Relaxed crystal structures

Mn3GeAs2 (P63/mmc), relaxed in r2SCAN:
{"group": "P6_3/mmc", "cell": {"a": 3.713, "c": 17.166}, "sites": [["Mn", "2a", 0, 0, 0], ["Mn", "4e", 0, 0, 0.1675], ["Ge", "2c", "1/3", "2/3", 0.25], ["As", "4f", "1/3", "2/3", 0.5851]]}

Mn3SnSb2 (P63/mmc), relaxed in r2SCAN:
{"group": "P6_3/mmc", "cell": {"a": 4.119, "c": 17.496}, "sites": [["Mn", "2a", 0, 0, 0], ["Mn", "4e", 0, 0, 0.1674], ["Sn", "2c", "1/3", "2/3", 0.25], ["Sb", "4f", "1/3", "2/3", 0.5857]]}
